Ge2Y2S5 (P-3m1)

Ge2Y2S5 was derived from Ge2Bi2S5 (P-3m1; itself a constructed crystal) by replacing Bi by Y.

How was it computed?
r2SCAN+rVV10: meta-GGA DFT (our DFT code), gave the structure
HSE06: hybrid DFT (VASP), at the r2SCAN+rVV10 geometry
rVV10: plane-wave DFT (our DFT code), relaxed for itself

Computing times, on virtual CPUs of a shared AMD EPYC server
Method | k-points | One run
r2SCAN+rVV10 (our DFT code) | 7×7×2 | 25 s on 1 CPU
r2SCAN+rVV10 (VASP) | 7×7×2 | not given
rVV10 (our DFT code) | 7×7×2 | 18 s on 1 CPU
revTPSS (VASP) | 7×7×2 | not given
HSE06 (VASP) | 4×4×1 | not given
DD-r2SCANH (our DFT code) | 4×4×1 | 34 s on 1 CPU
One run is the wall time to compute the 9-atom cell from scratch, at fixed geometry with those k-points, plus any analysis of its bands, orbitals and charges, which differs between methods. One run of DD-r2SCANH (our DFT code) leaves out the run for its permittivity.

The formation energy's elemental references include the S8 molecule.

Where are the atoms?
The crystal is trigonal (P-3m1). Its primitive cell in POSCAR format:
Ge2Y2S5
1.0
3.9351 0 0
-1.9676 3.4079 0
0 0 15.3473
S Ge Y
5 2 2
Direct
0 0 0
0.3333 0.6667 0.3994
0.6667 0.3333 0.6006
0.3333 0.6667 0.8012
0.6667 0.3333 0.1988
0.3333 0.6667 0.0979
0.6667 0.3333 0.9021
0 0 0.3169
0 0 0.6831

What does the calculation predict?
Property | r2SCAN+rVV10 | HSE06 | rVV10
Band gap (eV) | 1.06 | 1.40 | 1.01
Formation energy (eV/atom) | −1.400 | n/a | −1.365
Volume per atom (Å³) | 22.87 | n/a | 23.66
Bulk modulus (GPa) | n/a | n/a | 43
Harmonic-mean electron mass (m_e) | 0.345 | n/a | 0.318
Harmonic-mean hole mass (m_e) | 0.58 | n/a | 0.72

In r2SCAN+rVV10 the gap is direct; the valence edge is mainly S p and Ge s; the conduction edge is mainly Ge p and S s. BEEF-vdW in the program VASP disagrees on the harmonic-mean hole mass, giving 1.15 m_e. All-electron LDA (VWN) in the program FLEUR disagrees on the harmonic-mean hole mass, giving 0.96 m_e.

What is known of its stability?
At 0 K, r2SCAN+rVV10 finds it unstable, with imaginary vibration at the zone centre (down to 97i cm⁻¹).